Relaxed structures: P63/mmc Co(0001) on Cmcm YGe(010)

10 cells of Co(0001) on 3 of YGe(010), with [1-100] along [100]; the film is strained by +0.1% and −4.1% in the plane and +2.2% along its normal. The learned potential PET-MAD placed the film on the substrate, for up to three pairs of terminations. DFT then relaxed up to 6 Å on each side of the interface, with the rest of the substrate held and the rest of the film rigid, and the same atoms of each slab alone.

The interface (Co60Ge18Y18), relaxed in r2SCAN+rVV10:
96
Lattice="0 4.2763 0 -11.8267 0 0 0 0 40.32" pbc="T T F"
Ge -10.847 4.275 7.063
Ge -6.905 4.275 7.063
Ge -2.963 4.275 7.063
Y -8.877 2.137 7.292
Y -4.934 2.137 7.292
Y -0.992 2.137 7.292
Y -10.842 4.274 9.883
Y -6.9 4.274 9.883
Y -2.958 4.274 9.883
Ge -8.871 2.138 10.502
Ge -4.928 2.138 10.502
Ge -0.986 2.138 10.502
Ge -10.841 2.138 12.273
Ge -6.899 2.138 12.273
Ge -2.957 2.138 12.273
Y -8.87 0 12.848
Y -4.928 0 12.848
Y -0.986 0 12.848
Y -10.841 2.138 15.232
Y -6.899 2.138 15.232
Y -2.957 2.138 15.232
Ge -8.87 0 15.807
Ge -4.928 0 15.807
Ge -0.986 0 15.807
Ge -10.841 0.002 17.584
Ge -2.957 0.005 17.586
Ge -6.9 4.276 17.586
Y -8.869 2.138 18.179
Y -4.927 2.141 18.176
Y -0.989 2.144 18.178
Y -10.848 0.011 20.586
Y -6.898 0.024 20.589
Y -2.959 0.001 20.588
Ge -8.877 2.097 21.046
Ge -4.933 2.147 21.048
Ge -0.983 2.192 21.055
Co -5.519 1.032 23.106
Co -0.788 1.021 23.108
Co -10.229 1.103 23.098
Co -7.892 1.065 23.107
Co -3.167 1.137 23.104
Co -6.686 3.136 23.1
Co -11.453 3.166 23.095
Co -4.333 3.244 23.104
Co -1.963 3.211 23.101
Co -9.067 3.255 23.105
Co -11.432 1.815 25.099
Co -9.064 1.836 25.094
Co -6.704 1.809 25.104
Co -4.348 1.833 25.088
Co -1.962 1.827 25.092
Co -10.26 3.966 25.076
Co -7.875 3.964 25.086
Co -5.527 3.966 25.095
Co -3.149 3.972 25.071
Co -0.783 3.966 25.097
Co -3.154 1.077 27.149
Co -9.069 3.216 27.147
Co -4.334 3.214 27.147
Co -10.248 1.073 27.154
Co -7.888 1.071 27.156
Co -5.517 1.069 27.155
Co -0.789 1.07 27.158
Co -11.431 3.208 27.157
Co -6.703 3.205 27.162
Co -1.972 3.213 27.152
Co -11.433 1.829 29.144
Co -9.068 1.829 29.144
Co -6.702 1.829 29.144
Co -4.337 1.829 29.144
Co -1.972 1.829 29.144
Co -10.25 3.967 29.144
Co -7.885 3.967 29.144
Co -5.519 3.967 29.144
Co -3.154 3.967 29.144
Co -0.789 3.967 29.144
Co -10.25 1.116 31.189
Co -7.885 1.116 31.189
Co -5.519 1.116 31.189
Co -3.154 1.116 31.189
Co -0.789 1.116 31.189
Co -11.433 3.254 31.189
Co -9.068 3.254 31.189
Co -6.702 3.254 31.189
Co -4.337 3.254 31.189
Co -1.972 3.254 31.189
Co -11.433 1.829 33.234
Co -9.068 1.829 33.234
Co -6.702 1.829 33.234
Co -4.337 1.829 33.234
Co -1.972 1.829 33.234
Co -10.25 3.967 33.234
Co -7.885 3.967 33.234
Co -5.519 3.967 33.234
Co -3.154 3.967 33.234
Co -0.789 3.967 33.234

The strained slab of P63/mmc Co(0001) alone (Co60), relaxed in r2SCAN+rVV10:
60
Lattice="0 4.2763 0 -11.8267 0 0 0 0 24" pbc="T T F"
Co -10.252 1.072 6.993
Co -7.887 1.072 6.993
Co -5.521 1.072 6.993
Co -3.156 1.072 6.992
Co -0.791 1.072 6.992
Co -11.435 3.21 6.993
Co -9.069 3.21 6.993
Co -6.704 3.21 6.993
Co -4.339 3.21 6.993
Co -1.973 3.21 6.993
Co -11.435 1.82 8.948
Co -9.07 1.82 8.948
Co -6.704 1.82 8.948
Co -4.339 1.82 8.948
Co -1.974 1.82 8.948
Co -10.252 3.958 8.948
Co -7.887 3.958 8.948
Co -5.522 3.958 8.948
Co -3.156 3.958 8.948
Co -0.791 3.958 8.948
Co -10.252 1.048 11.026
Co -7.887 1.048 11.026
Co -5.521 1.048 11.026
Co -3.156 1.048 11.026
Co -0.791 1.048 11.026
Co -11.435 3.186 11.026
Co -9.069 3.186 11.026
Co -6.704 3.186 11.026
Co -4.339 3.186 11.026
Co -1.973 3.186 11.026
Co -11.435 1.798 13.023
Co -9.069 1.798 13.023
Co -6.704 1.798 13.023
Co -4.339 1.798 13.023
Co -1.974 1.798 13.023
Co -10.252 3.936 13.023
Co -7.887 3.936 13.023
Co -5.521 3.936 13.023
Co -3.156 3.936 13.023
Co -0.791 3.936 13.023
Co -10.252 1.085 15.068
Co -7.887 1.085 15.068
Co -5.521 1.085 15.068
Co -3.156 1.085 15.068
Co -0.791 1.085 15.068
Co -11.435 3.223 15.068
Co -9.069 3.223 15.068
Co -6.704 3.223 15.068
Co -4.339 3.223 15.068
Co -1.974 3.223 15.068
Co -11.435 1.798 17.113
Co -9.069 1.798 17.113
Co -6.704 1.798 17.113
Co -4.339 1.798 17.113
Co -1.974 1.798 17.113
Co -10.252 3.936 17.113
Co -7.887 3.936 17.113
Co -5.521 3.936 17.113
Co -3.156 3.936 17.113
Co -0.791 3.936 17.113

The interface (Co60Ge18Y18), relaxed in r2SCAN+rVV10:
96
Lattice="0 4.2763 0 -11.8267 0 0 0 0 40.32" pbc="T T F"
Y -10.849 0.006 7.153
Y -6.907 0.006 7.153
Y -2.965 0.006 7.153
Ge -8.877 2.143 7.591
Ge -4.935 2.143 7.591
Ge -0.993 2.143 7.591
Ge -10.846 2.14 9.444
Ge -6.904 2.14 9.444
Ge -2.961 2.14 9.444
Y -8.873 0.001 10.029
Y -4.931 0.001 10.029
Y -0.989 0.001 10.029
Y -10.841 2.138 12.405
Y -6.899 2.138 12.405
Y -2.957 2.138 12.405
Ge -8.87 0 12.98
Ge -4.928 0 12.98
Ge -0.986 0 12.98
Ge -10.841 0 14.789
Ge -6.899 0 14.789
Ge -2.957 0 14.789
Y -8.87 2.138 15.364
Y -4.928 2.138 15.364
Y -0.986 2.138 15.364
Y -10.847 4.245 17.745
Y -6.9 4.24 17.73
Y -2.952 4.245 17.743
Ge -8.878 2.096 18.312
Ge -4.922 2.096 18.312
Ge -0.986 2.105 18.309
Ge -6.899 2.091 20.108
Ge -10.833 2.083 20.223
Ge -2.966 2.086 20.213
Y -8.846 4.228 20.621
Y -4.951 4.233 20.621
Y -0.989 4.207 20.627
Co -6.926 1.288 22.698
Co -11.642 1.285 22.91
Co -2.216 1.282 22.893
Co -10.487 3.401 22.925
Co -3.366 3.399 22.933
Co -9.29 1.307 23.071
Co -4.566 1.306 23.08
Co -8.088 3.392 23.111
Co -5.77 3.392 23.102
Co -1.015 3.367 23.158
Co -10.489 2.023 24.979
Co -8.093 1.984 24.998
Co -5.763 1.986 24.998
Co -3.365 2.021 24.98
Co -1.015 1.976 25.011
Co -9.311 4.136 24.988
Co -4.547 4.133 24.988
Co -11.642 4.172 24.984
Co -6.927 4.194 24.999
Co -2.213 4.174 24.983
Co -9.295 1.233 27.031
Co -4.561 1.233 27.029
Co -8.11 3.373 27.038
Co -5.746 3.373 27.039
Co -1.015 3.375 27.033
Co -11.658 1.232 27.063
Co -6.928 1.234 27.095
Co -2.198 1.232 27.066
Co -10.478 3.369 27.059
Co -3.378 3.369 27.057
Co -10.476 1.986 29.048
Co -8.111 1.986 29.048
Co -5.745 1.986 29.048
Co -3.38 1.986 29.048
Co -1.014 1.986 29.048
Co -11.659 4.124 29.048
Co -9.293 4.124 29.048
Co -6.928 4.124 29.048
Co -4.562 4.124 29.048
Co -2.197 4.124 29.048
Co -11.659 1.273 31.093
Co -9.293 1.273 31.093
Co -6.928 1.273 31.093
Co -4.562 1.273 31.093
Co -2.197 1.273 31.093
Co -10.476 3.412 31.093
Co -8.111 3.412 31.093
Co -5.745 3.412 31.093
Co -3.38 3.412 31.093
Co -1.014 3.412 31.093
Co -10.476 1.986 33.138
Co -8.111 1.986 33.138
Co -5.745 1.986 33.138
Co -3.38 1.986 33.138
Co -1.014 1.986 33.138
Co -11.659 4.124 33.138
Co -9.293 4.124 33.138
Co -6.928 4.124 33.138
Co -4.562 4.124 33.138
Co -2.197 4.124 33.138
